Relaxed structures from a DFT study of antisite disorder in MoSi2 (I4/mmm); long-range order parameter 0.50, where 1 is ordered and 0 random

They can include metastable forms, forms that only their symmetry keeps from distorting, and reference structures, such as a clean host or a free molecule. Many lattices were held, and may come from another functional. Learned potentials proposed many of the starting structures, and made any amorphous part.

A periodic cell (63 Mo and 126 Si atoms), relaxed in PBEsol with the lattice free:
189
Lattice="-11.5479 4.7715 4.1575 6.4929 9.3942 8.1928 1.6522 7.9207 -12.4336" pbc="T T T"
Si 0.409 9.561 -10.881
Si 1.609 7.592 -9.812
Si -1.331 8.013 -9.719
Si -1.534 10.841 -9.636
Si -5.133 10.979 -9.628
Mo -3.269 9.293 -8.633
Si 0.827 9.962 -8.51
Mo -3.335 12.398 -8.25
Mo -6.576 12.546 -8.22
Mo -0.181 12.25 -8.087
Mo -9.713 12.678 -8.136
Si -1.777 7.521 -7.327
Si 0.993 8.042 -6.983
Si -1.825 14.05 -7.021
Si -4.798 10.699 -6.906
Si -8.157 10.963 -6.934
Si -4.861 14.002 -6.938
Si -8.029 14.252 -6.864
Si -1.841 10.791 -6.834
Si 1.542 11.357 -6.462
Si 3.237 9.526 -6.153
Si 3.607 12.563 -6.118
Si -6.457 12.435 -5.667
Si -3.425 12.371 -5.677
Si -0.385 12.777 -5.562
Mo -2.873 8.712 -5.49
Si -6.598 9.399 -5.456
Si 6.717 15.745 -5.416
Si -0.355 9.192 -5.317
Si 0.525 5.811 -5.193
Si -2.887 6.143 -5.142
Si 1.116 14.583 -4.786
Si -4.795 7.48 -4.482
Si 1.949 7.675 -4.44
Si -8.284 13.737 -4.415
Mo 5.063 13.981 -4.427
Mo -8.253 11.012 -4.306
Mo -4.968 10.984 -4.326
Mo -4.871 13.999 -4.292
Si -1.798 16.419 -4.341
Mo -1.785 11.116 -4.194
Mo 1.623 17.176 -4.193
Si 1.164 11.408 -4.148
Si -2.177 13.847 -4.106
Mo -1.315 4.879 -3.706
Si 2.707 13.263 -3.655
Si -1.354 7.559 -3.603
Si 2.981 9.667 -3.446
Si -6.385 15.832 -3.175
Si -3.451 9.317 -3.08
Si 3.579 15.869 -3.098
Mo 0.499 9.363 -3.001
Si -6.581 12.513 -3.021
Mo -6.143 8.845 -2.921
Si -9.906 9.495 -2.884
Si 6.496 15.282 -2.859
Si -3.633 15.74 -2.938
Si 0.052 15.565 -2.817
Si -0.263 18.807 -2.785
Si -6.405 6.373 -2.676
Si -3.467 12.231 -2.727
Si -3.246 19.046 -2.711
Mo 0.928 6.213 -2.63
Si -3.288 5.951 -2.539
Si 0.278 3.419 -2.389
Si 3.986 11.482 -2.359
Si -0.442 12.169 -2.418
Si -7.959 10.686 -1.799
Si 1.458 17.37 -1.693
Si -5.297 10.965 -1.554
Mo 4.104 13.899 -1.609
Si -5.081 14.075 -1.612
Si -1.954 14.07 -1.585
Si -1.672 17.19 -1.509
Si -4.902 17.299 -1.497
Si -8.042 7.649 -1.429
Si 1.454 13.742 -1.392
Si -1.698 20.452 -1.321
Si -1.151 1.752 -1.227
Si -1.483 4.812 -1.159
Si -2.009 7.796 -1.213
Mo -1.928 10.326 -1.243
Si 2.022 4.694 -1.055
Si -4.949 7.727 -0.997
Si 1.102 8.072 -0.992
Mo 2.685 9.948 -0.855
Si 0.484 10.752 -0.715
Mo -6.65 15.657 -0.615
Si 2.833 15.806 -0.458
Mo -6.971 12.657 -0.439
Si 6.472 13.003 -0.42
Mo -3.405 15.647 -0.414
Mo 3.114 6.846 -0.274
Mo -3.67 12.549 -0.275
Mo 6.551 15.529 -0.337
Mo 0.279 15.689 -0.192
Mo -3.254 18.775 -0.064
Mo -0.029 18.763 -0.07
Mo -6.715 9.378 -0.033
Mo -0.634 12.813 0.013
Mo -3.444 6.065 0.13
Si 3.511 12.19 0.131
Mo -2.908 3.021 0.199
Mo -0.3 6.5 0.233
Si -3.928 9.837 0.234
Mo 0.295 3.226 0.269
Mo -6.555 6.191 0.314
Si -9.262 9.199 0.324
Mo -9.683 6.598 0.408
Si -0.654 9.016 0.524
Si 4.449 14.484 0.821
Si 4.141 9.112 0.86
Si -1.548 16.988 0.966
Si -5.305 16.929 1.111
Si -2.091 11.164 1.16
Si 1.361 13.772 1.161
Si 1.648 17.376 1.22
Mo -5.047 4.095 1.316
Si 2.235 4.809 1.263
Si -8.002 11.122 1.407
Mo -4.995 14.159 1.439
Si -1.511 4.688 1.484
Si -8.259 4.756 1.501
Si 1.969 10.861 1.472
Si -4.934 7.894 1.623
Si -5.076 11.619 1.645
Si -2.438 14.088 1.577
Si -2.241 7.676 1.662
Si -7.772 7.859 1.763
Si 5.241 11.365 1.835
Si 1.518 7.019 1.957
Mo 3.946 7.295 2.433
Si -7.128 13.221 2.351
Si 0.13 15.526 2.385
Si -0.428 12.524 2.52
Mo 3.288 13.068 2.55
Mo -3.352 16.398 2.464
Si -3.2 18.844 2.535
Mo -3.394 9.822 2.742
Si -3.49 5.859 2.776
Si 0.047 8.959 2.783
Si 0.451 3.859 2.871
Si -6.462 6.06 2.864
Si -9.694 6.361 2.991
Mo -6.245 9.814 2.968
Si 6.782 12.763 3.132
Mo -0.625 6.435 3.203
Si 3.463 9.747 3.289
Mo -6.01 15.434 3.629
Mo 2.449 5.135 3.718
Mo 1.127 10.948 3.807
Si -3.862 14.069 3.883
Si -1.412 10.678 4.025
Si 1.233 13.653 3.996
Mo -1.394 14.405 3.99
Mo -5.586 12.209 4.14
Si -1.575 17.013 4.112
Mo -8.017 7.716 4.226
Mo -4.975 7.676 4.201
Si -2.329 8.032 4.157
Mo 1.92 8.021 4.29
Mo 5.259 11.214 4.37
Mo 5.076 8.157 4.527
Si -4.38 10.105 5.006
Si 3.228 12.681 5.239
Si 0.399 6.211 5.374
Mo -2.888 12.162 5.43
Mo -3.691 16.319 5.396
Si -0.4 12.428 5.534
Si 3.434 6.578 5.56
Si 0.467 9.5 5.71
Mo -6.707 9.815 5.745
Mo 3.231 10.126 5.864
Si -1.657 8.42 6.391
Si -5.112 11.969 6.633
Mo 1.348 14.003 6.619
Si -5.298 7.932 6.711
Si -7.875 7.845 6.815
Mo -1.711 14.39 6.79
Si 2.021 8.064 6.912
Mo 1.514 11.432 6.928
Si -4.56 14.55 7.089
Si -2.442 10.563 7.266
Si -6.531 10.154 8.222
Mo -0.538 12.465 8.231
Si 3.756 9.701 8.329
Mo -3.439 12.688 8.426
Si 1.461 10.928 9.408
Si -4.782 14.34 9.834

A periodic cell (63 Mo and 126 Si atoms), relaxed in PBEsol with the lattice free:
189
Lattice="-11.2568 4.8157 4.0747 6.5327 9.7619 8.2767 -1.6289 7.9381 -12.1737" pbc="T T T"
Si -4.871 8.619 -9.729
Si -1.412 8.145 -9.357
Si -4.844 11.161 -9.409
Si -7.805 11.155 -9.286
Si -3.042 6.83 -8.273
Mo -3.174 9.523 -8.067
Mo 0.049 9.515 -7.854
Mo -3.334 12.757 -7.916
Si 0.42 12.965 -7.845
Si -5.508 8.566 -7.247
Mo -7.377 10.444 -6.872
Si -1.578 11.304 -6.944
Si -4.825 11.157 -6.665
Si -1.517 8.068 -6.578
Si -11.016 11.218 -6.612
Si -1.58 14.309 -6.566
Si -7.798 14.365 -6.519
Si 1.78 14.555 -6.458
Si -3.583 9.175 -5.574
Si -6.685 12.42 -5.473
Si -9.73 13.102 -5.472
Si -0.203 6.218 -5.436
Si -2.986 6.594 -5.253
Si -9.474 9.693 -5.341
Si -0.199 10.295 -5.238
Si -3.571 13.009 -5.237
Si 0.036 12.844 -5.086
Si -6.39 9.262 -5.042
Mo -5.746 16.549 -4.785
Si -5.484 14.166 -4.287
Mo -1.752 4.659 -4.042
Si -0.683 8.348 -4.009
Mo -4.642 10.768 -4.021
Mo -4.841 7.655 -3.927
Mo -8.064 7.79 -3.911
Mo -11.365 11.121 -3.944
Mo 1.77 11.298 -3.88
Mo -1.579 14.333 -3.873
Mo 1.643 14.589 -3.858
Mo -7.922 10.974 -3.758
Mo -7.971 14.254 -3.811
Si -2.163 11.649 -3.721
Mo -8.19 17.654 -3.7
Si -4.351 18.093 -3.479
Si -3.838 15.612 -3.154
Si -0.032 3.3 -2.662
Si -2.714 6.684 -2.663
Si -9.708 9.378 -2.66
Si -9.58 12.609 -2.75
Si 3.299 12.93 -2.671
Si -0.015 16.384 -2.668
Mo -6.286 5.578 -2.625
Si -3.119 9.246 -2.589
Si -6.316 9.318 -2.623
Si -6.359 12.568 -2.614
Mo -3.961 13.206 -2.6
Si -9.467 15.845 -2.524
Si -6.58 16.16 -2.476
Si 3.189 16.179 -2.491
Si -0.071 6.002 -2.397
Si -0.213 10.42 -2.385
Si 0.312 12.976 -2.43
Si -6.35 19.304 -2.335
Mo -2.331 17.167 -1.986
Si -8.065 7.194 -1.553
Mo -1.008 8.142 -1.575
Si -4.227 11.104 -1.514
Si -1.894 4.719 -1.399
Si -4.708 7.604 -1.414
Mo -0.887 1.392 -1.259
Mo -1.687 12.134 -1.27
Si 1.413 14.95 -1.303
Si 1.429 8.312 -1.192
Si -7.882 10.631 -1.23
Si 1.828 11.3 -1.193
Si -7.951 14.394 -1.17
Si -1.71 14.703 -1.236
Si -4.548 4.961 -1.098
Si -11.269 8.101 -1.104
Si -8.03 17.753 -1.137
Si -4.594 20.896 -1.127
Si -4.97 14.637 -0.952
Si -4.712 17.72 -1.026
Si -0.825 18.529 -0.493
Si -9.713 12.444 -0.365
Si 3.14 13.33 -0.236
Mo -0.003 3.726 -0.061
Si -5.94 9.305 -0.103
Mo -3.221 9.569 0.024
Si -6.879 12.463 0.015
Mo -3.131 3.278 0.091
Mo 3.233 9.548 0.14
Mo -9.843 9.751 0.061
Si -3.283 13.374 0.138
Mo -6.41 16.264 0.081
Mo -9.752 6.367 0.188
Si -0.016 6.397 0.183
Mo -6.298 6.522 0.175
Mo -3.039 6.493 0.174
Mo 0.017 10.135 0.204
Mo 0.633 13.16 0.152
Mo -3.22 19.297 0.232
Si -6.265 22.084 0.249
Mo -0.183 16.172 0.262
Mo -6.37 19.467 0.297
Mo -3.295 16.05 0.459
Si -8.006 8.151 0.892
Si 2.06 4.632 1.174
Si -1.316 1.879 1.305
Si -4.585 11.277 1.326
Si 1.878 15.32 1.33
Si -7.998 4.897 1.4
Si -4.682 4.86 1.43
Si -1.51 8.267 1.391
Si 1.881 11.165 1.406
Si 4.564 11.285 1.444
Mo -5.356 13.791 1.378
Si -8.502 11.439 1.512
Mo -1.624 12.029 1.498
Si -8.025 14.399 1.454
Si 4.964 14.367 1.53
Si -1.568 14.528 1.503
Si -4.805 17.758 1.517
Si -1.629 4.75 1.6
Si -4.545 8.034 1.553
Si 1.467 8.224 1.56
Si -1.722 17.625 1.731
Mo 2.846 13.239 2.268
Si -6.682 9.699 2.583
Si -6.337 6.334 2.669
Mo -9.176 9.271 2.732
Si 0.284 13.184 2.722
Si -6.428 15.787 2.679
Mo 0.516 3.719 2.809
Si -9.502 6.58 2.777
Si 3.529 9.316 2.784
Si -0.194 10.226 2.764
Si 0.171 6.275 2.857
Si -3.046 6.568 2.877
Si -3.482 12.789 2.936
Si -6.349 19.51 2.859
Mo -2.812 10.088 2.972
Si -3.201 15.92 2.993
Si -0.067 16.03 2.978
Si -6.473 12.532 3.111
Si -4.932 10.706 3.945
Mo 4.986 11.257 3.919
Si 1.728 11.54 3.926
Si -5.205 17.525 3.859
Mo -4.77 4.89 4.003
Mo -5.157 8.135 3.968
Mo -7.881 4.844 4.061
Mo -1.199 7.995 4.084
Mo -8.413 11.469 4.073
Mo -1.668 14.164 4.073
Mo 1.809 7.719 4.195
Si -7.704 7.755 4.215
Mo -4.912 14.405 4.164
Si 2.204 14.617 4.349
Si -1.678 11.574 4.557
Mo -10.06 6.385 5.221
Si -3.108 9.195 5.227
Si 0.448 9.642 5.199
Mo 3.02 10.026 5.342
Si 0.234 12.896 5.428
Mo -3.453 6.606 5.473
Mo -5.928 12.312 5.493
Mo -3.9 16.33 5.52
Si -3.372 12.837 5.689
Si 3.775 12.468 5.772
Si -6.128 9.684 5.87
Si -1.597 7.837 6.63
Si -7.909 11.386 6.64
Mo -7.932 7.999 6.772
Si 4.779 8.341 6.832
Si -1.867 14.538 6.8
Si 1.76 8.162 6.885
Si -1.465 11.52 6.935
Si -4.844 14.347 6.892
Si 1.851 11.483 6.976
Si -4.621 11.137 7.272
Si -0.169 9.639 7.747
Mo 0.129 13.227 8.042
Mo 3.44 9.824 8.307
Mo -6.25 12.772 8.397
Mo -3.002 12.924 8.418
Mo 1.252 11.159 9.331
Si -4.777 14.415 9.429
Si -1.196 11.701 9.809

A periodic cell (63 Mo and 126 Si atoms), relaxed in PBEsol with the lattice free:
189
Lattice="-4.695 -4.8243 12.1382 -9.4253 9.9793 0.1199 -6.2348 -10.025 -8.2364" pbc="T T T"
Si -10.859 -4.828 -6.831
Mo -13.938 -2.033 -6.813
Si -8.049 -8.64 -6.662
Mo -8.988 -2.777 -5.693
Si -15.611 -0.531 -5.645
Si -12.412 -0.208 -5.583
Si -6.221 -6.516 -5.502
Si -9.325 -6.395 -5.418
Si -12.634 -3.183 -4.999
Si -7.869 -8.777 -4.307
Mo -10.801 -4.697 -4.332
Si -13.936 1.249 -4.323
Mo -7.67 -4.741 -4.159
Mo -10.801 -1.603 -4.249
Mo -11.048 1.392 -4.166
Mo -7.806 -11.489 -4.054
Mo -13.996 -4.946 -3.925
Mo -14.036 -1.375 -3.886
Mo -7.601 -1.486 -3.758
Si -4.957 -5.098 -3.745
Mo -6.184 -7.304 -3.15
Si -9.81 -10.016 -3.098
Si -12.151 -6.451 -3.063
Mo -9.508 -7.137 -3.018
Si -9.331 -3.229 -2.844
Si -9.383 0.078 -2.803
Si -15.64 -3.402 -2.683
Si -3.504 -3.409 -2.689
Si -12.224 -0.312 -2.613
Si -15.595 0.104 -2.579
Si -6.193 0.543 -2.591
Si -12.604 2.903 -2.601
Si -9.682 2.955 -2.609
Si -6.36 -3.452 -2.483
Mo -11.922 -3.005 -2.147
Mo -4.996 -1.507 -1.893
Si -10.786 -5.132 -1.562
Si -7.941 -5.287 -1.539
Si -17.056 -1.668 -1.453
Si -7.656 2.19 -1.451
Si -14.116 -1.785 -1.413
Si -7.825 5.002 -1.413
Si -10.763 -8.547 -1.284
Si -7.89 -8.141 -1.318
Mo -13.6 -5.228 -1.266
Si -7.699 -1.618 -1.278
Si -1.922 -1.589 -1.331
Si -11.119 4.981 -1.272
Si -4.894 -5.173 -1.245
Si -14.246 1.853 -1.072
Si -10.565 -1.286 -1.048
Mo -11.024 1.129 -1.021
Si -4.772 1.911 -1.015
Si -8.86 -10.191 -0.268
Mo -9.502 6.754 -0.295
Si -12.07 -6.772 -0.07
Mo -3.272 -3.407 -0.083
Mo -9.473 -3.328 -0.064
Mo -15.542 -6.45 0.011
Mo -15.658 -3.242 -0.041
Mo -9.398 3.49 -0.039
Mo -6.429 -6.716 0.125
Mo -9.574 -6.612 0.145
Mo -6.366 -3.564 0.056
Mo -15.476 -0.044 0.09
Mo -3.293 0.165 0.09
Mo -6.502 0.392 0.106
Mo -12.624 3.432 0.084
Si -18.405 -3.262 0.179
Si -12.774 -3.297 0.179
Mo -6.249 3.6 0.172
Si -9.043 0.639 0.326
Si -12.833 0.131 0.368
Si -5.005 -1.606 0.716
Si -10.892 -11.825 0.887
Si -7.759 -1.704 1.127
Mo -10.7 -9.347 1.154
Si -7.96 -5.035 1.222
Si -1.566 -1.874 1.189
Si -8.033 -8.376 1.347
Si -17.014 -4.936 1.326
Si -11.028 -1.645 1.291
Si -7.973 5.269 1.274
Si -13.999 -7.939 1.397
Si -13.742 -5.273 1.365
Si -4.736 -5.081 1.364
Si -14.166 -1.695 1.444
Si -16.969 -1.649 1.432
Si -4.753 1.848 1.4
Si -11.002 2.029 1.381
Si -10.943 -4.839 1.459
Si -14.22 1.83 1.505
Si -7.753 2.193 1.524
Mo -10.769 5.3 1.481
Mo -11.885 -6.949 2.367
Si -9.453 -3.177 2.482
Si -12.666 -9.781 2.597
Si -15.578 -6.505 2.624
Si -6.199 -3.436 2.647
Si -3.579 -0.922 2.633
Si -6.644 0.192 2.627
Si -9.429 -6.763 2.724
Si -15.52 -3.394 2.674
Si -3.152 -3.397 2.706
Si -18.777 -3.348 2.663
Si -9.397 0.323 2.717
Si -6.269 3.862 2.699
Si -6.467 -6.703 2.837
Si -12.475 -3.285 2.836
Si -15.7 0.052 2.758
Si -12.587 0.178 2.826
Si -12.504 3.444 2.769
Si -9.465 3.545 2.882
Mo -9.329 6.766 2.858
Si -9.714 -10.731 2.99
Si -8.017 -4.805 3.714
Mo -10.929 -1.521 3.701
Si -8.183 -1.522 3.652
Si -4.944 1.717 3.769
Si -10.718 -8.689 3.87
Mo -14.161 -8.18 3.905
Mo -13.932 -5.004 3.927
Mo -17.13 -4.935 3.936
Mo -17.102 -1.806 3.949
Mo -14.037 -1.645 3.928
Mo -8.112 -8.678 4.041
Mo -4.738 -5.071 3.971
Si -5.67 -1.563 4.019
Mo -10.926 1.699 4.008
Mo -14.142 1.757 3.979
Mo -13.923 -11.426 4.063
Mo -10.711 -4.705 4.084
Mo -7.684 2.107 4.055
Mo -11.063 4.971 4.22
Si -11.343 -11.911 4.263
Si -12.116 -6.595 4.807
Si -9.331 -6.756 5.221
Si -12.481 -9.683 5.309
Si -15.827 -6.719 5.261
Si -18.694 -3.382 5.265
Si -15.457 -3.365 5.295
Si -3.261 -3.28 5.259
Si -15.407 0.093 5.294
Si -9.655 -2.668 5.377
Si -12.421 -2.79 5.51
Si -6.276 0.459 5.452
Si -12.731 3.272 5.477
Si -6.211 -3.794 5.586
Si -12.72 0.392 5.56
Si -9.129 0.528 5.587
Si -9.453 3.453 5.564
Si -6.199 -6.215 5.76
Si -8.92 -10.248 5.895
Mo -7.397 -1.631 6.031
Mo -8.438 -4.664 6.159
Si -7.453 -8.225 6.543
Si -13.888 -4.902 6.624
Si -16.604 -1.641 6.604
Si -11.097 -7.862 6.682
Si -11.002 -4.62 6.663
Si -4.867 -2.037 6.686
Mo -10.909 -0.978 6.754
Si -7.575 2.199 6.775
Mo -11.221 4.92 6.838
Mo -14.111 -1.196 7.045
Mo -11.194 1.977 7.006
Mo -4.415 -4.84 7.084
Mo -14.295 1.896 7.102
Si -9.093 -2.768 7.711
Si -9.55 -6.303 7.772
Mo -12.578 -3.236 8.028
Si -6.454 -0.22 8.054
Mo -8.849 0.513 8.133
Mo -6.993 -6.302 8.268
Mo -6.635 -3.268 8.273
Si -15.778 0.141 8.328
Si -12.493 0.183 8.316
Si -12.614 3.381 8.436
Mo -10.469 -1.618 9.265
Si -10.701 1.794 9.406
Si -5.09 -4.901 9.457
Si -14.642 2.101 9.461
Si -7.951 -1.511 9.587
Si -8.152 -4.542 9.662
Si -6.402 -3.201 10.829
Si -9.38 0.201 10.781
Si -12.552 3.565 10.87
Mo -10.984 1.824 11.88
Mo -4.777 -4.809 12.054
